Relaxed structures from a DFT study of H2O adsorbed on bare Mo(110)

They can include metastable forms and reference structures, such as a clean host or a free molecule. Learned potentials proposed many of the starting structures, and made any amorphous part.

A slab (H2Mo64O), relaxed in r2SCAN+rVV10 with the first 32 atoms held:
67
Lattice="10.8912 0 0 -3.6304 10.2683 0 0 0 24" pbc="T T F"
Mo 0.908 1.284 5
Mo 3.63 1.284 5
Mo 6.353 1.284 5
Mo 9.076 1.284 5
Mo 0 3.851 5
Mo 2.723 3.851 5
Mo 5.446 3.851 5
Mo 8.168 3.851 5
Mo -0.908 6.418 5
Mo 1.815 6.418 5
Mo 4.538 6.418 5
Mo 7.261 6.418 5
Mo -1.815 8.985 5
Mo 0.908 8.985 5
Mo 3.63 8.985 5
Mo 6.353 8.985 5
Mo 0 0 7.223
Mo 2.723 0 7.223
Mo 5.446 0 7.223
Mo 8.168 0 7.223
Mo -0.908 2.567 7.223
Mo 1.815 2.567 7.223
Mo 4.538 2.567 7.223
Mo 7.261 2.567 7.223
Mo -1.815 5.134 7.223
Mo 0.908 5.134 7.223
Mo 3.63 5.134 7.223
Mo 6.353 5.134 7.223
Mo -2.723 7.701 7.223
Mo 0 7.701 7.223
Mo 2.723 7.701 7.223
Mo 5.446 7.701 7.223
Mo 0.908 1.283 9.453
Mo 3.632 1.285 9.454
Mo 6.354 1.283 9.457
Mo 9.077 1.284 9.45
Mo 0 3.849 9.45
Mo 2.72 3.849 9.452
Mo 5.447 3.851 9.452
Mo 8.156 3.859 9.46
Mo -0.907 6.417 9.457
Mo 1.814 6.419 9.451
Mo 4.551 6.408 9.457
Mo 7.261 6.416 9.452
Mo -1.817 8.982 9.454
Mo 0.907 8.985 9.456
Mo 3.628 8.985 9.45
Mo 6.354 8.988 9.452
Mo 0 0.002 11.589
Mo 2.722 0 11.591
Mo -0.908 2.567 11.585
Mo 1.813 2.567 11.59
Mo 4.524 2.554 11.583
Mo 7.258 2.554 11.572
Mo -1.804 5.141 11.572
Mo 0.909 5.134 11.588
Mo 3.619 5.128 11.565
Mo -2.715 7.718 11.583
Mo 0.004 7.704 11.591
Mo 2.726 7.698 11.591
Mo 5.448 7.713 11.565
Mo 1.814 10.264 11.591
Mo 4.538 10.266 11.587
Mo 6.356 5.131 11.687
O 6.388 5.105 13.974
H 5.549 4.734 14.283
H 6.429 6.019 14.289

A slab (H2Mo64O), relaxed in r2SCAN+rVV10 with the first 32 atoms held:
67
Lattice="10.8912 0 0 -3.6304 10.2683 0 0 0 24" pbc="T T F"
Mo 0.908 1.284 5
Mo 3.63 1.284 5
Mo 6.353 1.284 5
Mo 9.076 1.284 5
Mo 0 3.851 5
Mo 2.723 3.851 5
Mo 5.446 3.851 5
Mo 8.168 3.851 5
Mo -0.908 6.418 5
Mo 1.815 6.418 5
Mo 4.538 6.418 5
Mo 7.261 6.418 5
Mo -1.815 8.985 5
Mo 0.908 8.985 5
Mo 3.63 8.985 5
Mo 6.353 8.985 5
Mo 0 0 7.223
Mo 2.723 0 7.223
Mo 5.446 0 7.223
Mo 8.168 0 7.223
Mo -0.908 2.567 7.223
Mo 1.815 2.567 7.223
Mo 4.538 2.567 7.223
Mo 7.261 2.567 7.223
Mo -1.815 5.134 7.223
Mo 0.908 5.134 7.223
Mo 3.63 5.134 7.223
Mo 6.353 5.134 7.223
Mo -2.723 7.701 7.223
Mo 0 7.701 7.223
Mo 2.723 7.701 7.223
Mo 5.446 7.701 7.223
Mo 3.63 1.276 9.447
Mo 6.352 1.278 9.446
Mo 2.725 3.841 9.444
Mo 8.172 3.849 9.444
Mo 0.902 8.989 9.435
Mo 6.371 8.989 9.439
Mo 0.909 1.286 9.455
Mo 9.08 1.28 9.451
Mo 5.441 3.847 9.459
Mo 0.003 3.853 9.452
Mo -0.907 6.421 9.45
Mo 1.822 6.416 9.462
Mo 4.533 6.42 9.476
Mo 7.265 6.422 9.458
Mo -1.815 8.986 9.454
Mo 3.637 8.977 9.465
Mo 2.734 0.007 11.573
Mo 8.177 0.007 11.575
Mo 7.291 2.54 11.587
Mo -0.889 2.558 11.587
Mo 1.821 2.589 11.582
Mo 4.551 2.587 11.602
Mo -1.807 5.13 11.598
Mo 0.903 5.129 11.58
Mo 6.456 5.058 11.597
Mo 0.019 7.692 11.585
Mo 5.475 7.685 11.638
Mo 8.128 7.695 11.587
Mo 2.644 7.755 11.616
Mo -3.626 10.255 11.587
Mo 1.836 10.266 11.587
Mo 3.635 5.131 11.663
H 4.939 4.208 12.721
O 3.959 6.871 13.026
H 3.904 6.91 13.987

A slab (H2Mo64O), relaxed in rev-vdW-DF2 with the first 32 atoms held:
67
Lattice="10.9054 0 0 -3.6351 10.2817 0 0 0 24.0312" pbc="T T F"
Mo 0.909 1.286 5.007
Mo 3.635 1.286 5.007
Mo 6.361 1.286 5.007
Mo 9.088 1.286 5.007
Mo 0 3.856 5.007
Mo 2.727 3.856 5.007
Mo 5.453 3.856 5.007
Mo 8.179 3.856 5.007
Mo -0.909 6.426 5.007
Mo 1.817 6.426 5.007
Mo 4.544 6.426 5.007
Mo 7.27 6.426 5.007
Mo -1.817 8.997 5.007
Mo 0.909 8.997 5.007
Mo 3.635 8.997 5.007
Mo 6.361 8.997 5.007
Mo 0 0 7.232
Mo 2.727 0 7.232
Mo 5.453 0 7.232
Mo 8.179 0 7.232
Mo -0.909 2.57 7.232
Mo 1.817 2.57 7.232
Mo 4.544 2.57 7.232
Mo 7.27 2.57 7.232
Mo -1.817 5.141 7.232
Mo 0.909 5.141 7.232
Mo 3.635 5.141 7.232
Mo 6.361 5.141 7.232
Mo -2.727 7.711 7.232
Mo 0 7.711 7.232
Mo 2.727 7.711 7.232
Mo 5.453 7.711 7.232
Mo 0.91 1.284 9.464
Mo 3.637 1.287 9.463
Mo 6.362 1.284 9.467
Mo 9.088 1.286 9.461
Mo 0 3.855 9.461
Mo 2.723 3.853 9.463
Mo 5.454 3.856 9.463
Mo 8.166 3.864 9.471
Mo -0.907 6.426 9.467
Mo 1.817 6.428 9.461
Mo 4.557 6.417 9.467
Mo 7.27 6.424 9.463
Mo -1.819 8.994 9.463
Mo 0.908 8.997 9.466
Mo 3.633 8.996 9.461
Mo 6.363 9 9.462
Mo 0 0.002 11.601
Mo 2.726 0 11.603
Mo -0.909 2.57 11.597
Mo 1.816 2.57 11.602
Mo 4.531 2.558 11.598
Mo 7.267 2.558 11.586
Mo -1.807 5.148 11.586
Mo 0.91 5.141 11.601
Mo 3.623 5.134 11.578
Mo -2.719 7.727 11.598
Mo 0.004 7.713 11.603
Mo 2.729 7.709 11.603
Mo 5.455 7.724 11.578
Mo 1.817 10.277 11.603
Mo 4.544 10.28 11.601
Mo 6.368 5.136 11.692
O 6.375 5.126 13.996
H 5.514 4.754 14.281
H 6.391 6.061 14.288

A slab (H2Mo64O), relaxed in vdW-DF2 with the first 32 atoms held:
67
Lattice="11.1831 0 0 -3.7277 10.5435 0 0 0 24.6432" pbc="T T F"
Mo 0.932 1.318 5.134
Mo 3.727 1.318 5.134
Mo 6.523 1.318 5.134
Mo 9.319 1.318 5.134
Mo 0 3.954 5.134
Mo 2.796 3.954 5.134
Mo 5.592 3.954 5.134
Mo 8.387 3.954 5.134
Mo -0.932 6.59 5.134
Mo 1.864 6.59 5.134
Mo 4.66 6.59 5.134
Mo 7.456 6.59 5.134
Mo -1.864 9.226 5.134
Mo 0.932 9.226 5.134
Mo 3.727 9.226 5.134
Mo 6.523 9.226 5.134
Mo 0 0 7.417
Mo 2.796 0 7.417
Mo 5.592 0 7.417
Mo 8.387 0 7.417
Mo -0.932 2.636 7.417
Mo 1.864 2.636 7.417
Mo 4.66 2.636 7.417
Mo 7.456 2.636 7.417
Mo -1.864 5.272 7.417
Mo 0.932 5.272 7.417
Mo 3.727 5.272 7.417
Mo 6.523 5.272 7.417
Mo -2.796 7.907 7.417
Mo 0 7.907 7.417
Mo 2.796 7.907 7.417
Mo 5.592 7.907 7.417
Mo 0.933 1.317 9.709
Mo 3.73 1.321 9.708
Mo 6.524 1.317 9.711
Mo 9.321 1.318 9.706
Mo 0 3.952 9.706
Mo 2.793 3.952 9.708
Mo 5.593 3.956 9.71
Mo 8.374 3.964 9.716
Mo -0.93 6.589 9.711
Mo 1.863 6.592 9.706
Mo 4.674 6.58 9.713
Mo 7.454 6.587 9.71
Mo -1.866 9.223 9.708
Mo 0.931 9.226 9.71
Mo 3.726 9.225 9.706
Mo 6.524 9.229 9.708
Mo 0.001 0.003 11.899
Mo 2.796 0 11.902
Mo -0.932 2.636 11.895
Mo 1.862 2.635 11.899
Mo 4.647 2.623 11.895
Mo 7.452 2.621 11.881
Mo -1.85 5.28 11.881
Mo 0.934 5.272 11.899
Mo 3.714 5.265 11.876
Mo -2.787 7.925 11.895
Mo 0.004 7.911 11.9
Mo 2.798 7.906 11.9
Mo 5.594 7.923 11.876
Mo 1.863 10.539 11.9
Mo 4.66 10.542 11.899
Mo 6.527 5.27 11.991
O 6.563 5.258 14.397
H 5.72 4.913 14.748
H 6.652 6.168 14.735

A slab (H2Mo64O), relaxed in RPBE with the first 32 atoms held:
67
Lattice="10.9969 0 0 -3.6656 10.3679 0 0 0 24.2328" pbc="T T F"
Mo 0.917 1.297 5.049
Mo 3.665 1.297 5.049
Mo 6.415 1.297 5.049
Mo 9.164 1.297 5.049
Mo 0 3.888 5.049
Mo 2.749 3.888 5.049
Mo 5.499 3.888 5.049
Mo 8.247 3.888 5.049
Mo -0.917 6.48 5.049
Mo 1.833 6.48 5.049
Mo 4.582 6.48 5.049
Mo 7.331 6.48 5.049
Mo -1.833 9.072 5.049
Mo 0.917 9.072 5.049
Mo 3.665 9.072 5.049
Mo 6.415 9.072 5.049
Mo 0 0 7.293
Mo 2.749 0 7.293
Mo 5.499 0 7.293
Mo 8.247 0 7.293
Mo -0.917 2.592 7.293
Mo 1.833 2.592 7.293
Mo 4.582 2.592 7.293
Mo 7.331 2.592 7.293
Mo -1.833 5.184 7.293
Mo 0.917 5.184 7.293
Mo 3.665 5.184 7.293
Mo 6.415 5.184 7.293
Mo -2.749 7.776 7.293
Mo 0 7.776 7.293
Mo 2.749 7.776 7.293
Mo 5.499 7.776 7.293
Mo 0.917 1.295 9.546
Mo 3.667 1.298 9.546
Mo 6.415 1.295 9.55
Mo 9.165 1.297 9.544
Mo 0 3.887 9.544
Mo 2.746 3.886 9.545
Mo 5.5 3.889 9.548
Mo -0.915 6.48 9.55
Mo 1.832 6.482 9.544
Mo 7.331 6.478 9.548
Mo -1.834 9.07 9.546
Mo 0.916 9.072 9.549
Mo 3.664 9.072 9.544
Mo 6.416 9.075 9.545
Mo 8.235 3.897 9.555
Mo 4.595 6.471 9.551
Mo 0 0.002 11.695
Mo 2.749 0 11.697
Mo -0.915 2.591 11.691
Mo 1.831 2.592 11.695
Mo 4.57 2.581 11.692
Mo 7.328 2.579 11.68
Mo -1.821 5.192 11.679
Mo 0.919 5.185 11.694
Mo 3.655 5.178 11.673
Mo -2.742 7.792 11.691
Mo 0.003 7.778 11.696
Mo 2.752 7.774 11.696
Mo 5.501 7.789 11.674
Mo 1.832 10.364 11.696
Mo 4.582 10.366 11.694
Mo 6.418 5.182 11.793
O 6.448 5.178 14.195
H 6.516 6.122 14.434
H 5.549 4.904 14.457

A slab (H2Mo64O), relaxed in rev-vdW-DF2 with the first 32 atoms held:
67
Lattice="10.9054 0 0 -3.6351 10.2817 0 0 0 24.0312" pbc="T T F"
Mo 0.909 1.286 5.007
Mo 3.635 1.286 5.007
Mo 6.361 1.286 5.007
Mo 9.088 1.286 5.007
Mo 0 3.856 5.007
Mo 2.727 3.856 5.007
Mo 5.453 3.856 5.007
Mo 8.179 3.856 5.007
Mo -0.909 6.426 5.007
Mo 1.817 6.426 5.007
Mo 4.544 6.426 5.007
Mo 7.27 6.426 5.007
Mo -1.817 8.997 5.007
Mo 0.909 8.997 5.007
Mo 3.635 8.997 5.007
Mo 6.361 8.997 5.007
Mo 0 0 7.232
Mo 2.727 0 7.232
Mo 5.453 0 7.232
Mo 8.179 0 7.232
Mo -0.909 2.57 7.232
Mo 1.817 2.57 7.232
Mo 4.544 2.57 7.232
Mo 7.27 2.57 7.232
Mo -1.817 5.141 7.232
Mo 0.909 5.141 7.232
Mo 3.635 5.141 7.232
Mo 6.361 5.141 7.232
Mo -2.727 7.711 7.232
Mo 0 7.711 7.232
Mo 2.727 7.711 7.232
Mo 5.453 7.711 7.232
Mo 0.904 9 9.446
Mo 6.379 8.999 9.45
Mo 0.91 1.287 9.467
Mo 3.634 1.276 9.456
Mo 6.36 1.28 9.456
Mo 9.091 1.281 9.463
Mo 2.729 3.845 9.454
Mo 0.002 3.857 9.463
Mo 5.447 3.852 9.469
Mo 8.183 3.854 9.455
Mo -0.909 6.428 9.46
Mo 1.826 6.422 9.474
Mo 4.538 6.428 9.485
Mo 7.274 6.43 9.467
Mo -1.818 8.997 9.465
Mo 3.642 8.988 9.476
Mo 2.739 0.003 11.585
Mo 5.471 -0.001 11.602
Mo 8.191 0.006 11.589
Mo 7.303 2.543 11.601
Mo -0.891 2.562 11.601
Mo 1.822 2.589 11.594
Mo 4.557 2.585 11.614
Mo -1.808 5.135 11.611
Mo 0.905 5.132 11.593
Mo 6.46 5.063 11.609
Mo 0.015 7.703 11.598
Mo 5.484 7.688 11.648
Mo 8.139 7.702 11.602
Mo 2.644 7.769 11.628
Mo -3.632 10.27 11.601
Mo 3.64 5.141 11.675
H 4.943 4.208 12.742
O 3.954 6.886 13.045
H 3.895 6.924 14.017

A slab (H2Mo64O), relaxed in vdW-DF2 with the first 32 atoms held:
67
Lattice="11.1831 0 0 -3.7277 10.5435 0 0 0 24.6432" pbc="T T F"
Mo 0.932 1.318 5.134
Mo 3.727 1.318 5.134
Mo 6.523 1.318 5.134
Mo 9.319 1.318 5.134
Mo 0 3.954 5.134
Mo 2.796 3.954 5.134
Mo 5.592 3.954 5.134
Mo 8.387 3.954 5.134
Mo -0.932 6.59 5.134
Mo 1.864 6.59 5.134
Mo 4.66 6.59 5.134
Mo 7.456 6.59 5.134
Mo -1.864 9.226 5.134
Mo 0.932 9.226 5.134
Mo 3.727 9.226 5.134
Mo 6.523 9.226 5.134
Mo 0 0 7.417
Mo 2.796 0 7.417
Mo 5.592 0 7.417
Mo 8.387 0 7.417
Mo -0.932 2.636 7.417
Mo 1.864 2.636 7.417
Mo 4.66 2.636 7.417
Mo 7.456 2.636 7.417
Mo -1.864 5.272 7.417
Mo 0.932 5.272 7.417
Mo 3.727 5.272 7.417
Mo 6.523 5.272 7.417
Mo -2.796 7.907 7.417
Mo 0 7.907 7.417
Mo 2.796 7.907 7.417
Mo 5.592 7.907 7.417
Mo 0.932 1.319 9.71
Mo 3.728 1.308 9.7
Mo 6.52 1.313 9.701
Mo 9.322 1.313 9.707
Mo 2.8 3.944 9.7
Mo 5.585 3.95 9.715
Mo 0.003 3.956 9.707
Mo 8.392 3.952 9.697
Mo -0.933 6.594 9.706
Mo 1.872 6.587 9.72
Mo 4.653 6.592 9.737
Mo 7.46 6.591 9.713
Mo -1.864 9.226 9.71
Mo 0.925 9.231 9.685
Mo 3.734 9.215 9.724
Mo 6.542 9.225 9.695
Mo 2.814 0.002 11.881
Mo 5.61 0.001 11.901
Mo 8.405 0.011 11.884
Mo -0.91 2.627 11.899
Mo 7.492 2.604 11.897
Mo 1.865 2.651 11.891
Mo 4.671 2.656 11.915
Mo 6.634 5.183 11.912
Mo -1.86 5.269 11.909
Mo 0.932 5.256 11.89
Mo 0.022 7.899 11.897
Mo 5.652 7.887 11.948
Mo 8.334 7.904 11.904
Mo 2.685 7.983 11.931
Mo -3.723 10.535 11.9
Mo 3.723 5.256 11.975
H 5.041 4.323 13.049
O 4.047 7.082 13.366
H 3.998 7.114 14.335

A slab (H2Mo64O), relaxed in RPBE with the first 32 atoms held:
67
Lattice="10.9969 0 0 -3.6656 10.3679 0 0 0 24.2328" pbc="T T F"
Mo 0.917 1.297 5.049
Mo 3.665 1.297 5.049
Mo 6.415 1.297 5.049
Mo 9.164 1.297 5.049
Mo 0 3.888 5.049
Mo 2.749 3.888 5.049
Mo 5.499 3.888 5.049
Mo 8.247 3.888 5.049
Mo -0.917 6.48 5.049
Mo 1.833 6.48 5.049
Mo 4.582 6.48 5.049
Mo 7.331 6.48 5.049
Mo -1.833 9.072 5.049
Mo 0.917 9.072 5.049
Mo 3.665 9.072 5.049
Mo 6.415 9.072 5.049
Mo 0 0 7.293
Mo 2.749 0 7.293
Mo 5.499 0 7.293
Mo 8.247 0 7.293
Mo -0.917 2.592 7.293
Mo 1.833 2.592 7.293
Mo 4.582 2.592 7.293
Mo 7.331 2.592 7.293
Mo -1.833 5.184 7.293
Mo 0.917 5.184 7.293
Mo 3.665 5.184 7.293
Mo 6.415 5.184 7.293
Mo -2.749 7.776 7.293
Mo 0 7.776 7.293
Mo 2.749 7.776 7.293
Mo 5.499 7.776 7.293
Mo 0.917 1.298 9.549
Mo 3.665 1.287 9.539
Mo 6.413 1.29 9.539
Mo 9.167 1.292 9.546
Mo 0.002 3.889 9.546
Mo 2.752 3.878 9.539
Mo 8.251 3.886 9.537
Mo -0.916 6.483 9.542
Mo -1.833 9.072 9.548
Mo 0.913 9.075 9.53
Mo 6.432 9.075 9.533
Mo 5.492 3.885 9.55
Mo 1.841 6.477 9.558
Mo 4.576 6.483 9.57
Mo 7.334 6.485 9.55
Mo 3.672 9.063 9.559
Mo 2.763 0.005 11.678
Mo 8.258 0.01 11.681
Mo -0.899 2.583 11.695
Mo 1.834 2.61 11.689
Mo 4.596 2.611 11.709
Mo 7.362 2.568 11.694
Mo 6.51 5.105 11.705
Mo -1.828 5.179 11.704
Mo 0.909 5.175 11.686
Mo 0.019 7.767 11.691
Mo 2.669 7.832 11.729
Mo 5.528 7.754 11.743
Mo 8.205 7.767 11.695
Mo -3.662 10.358 11.695
Mo 1.853 10.366 11.694
Mo 3.674 5.182 11.771
H 4.975 4.243 12.835
O 3.976 6.955 13.18
H 3.894 7.015 14.146
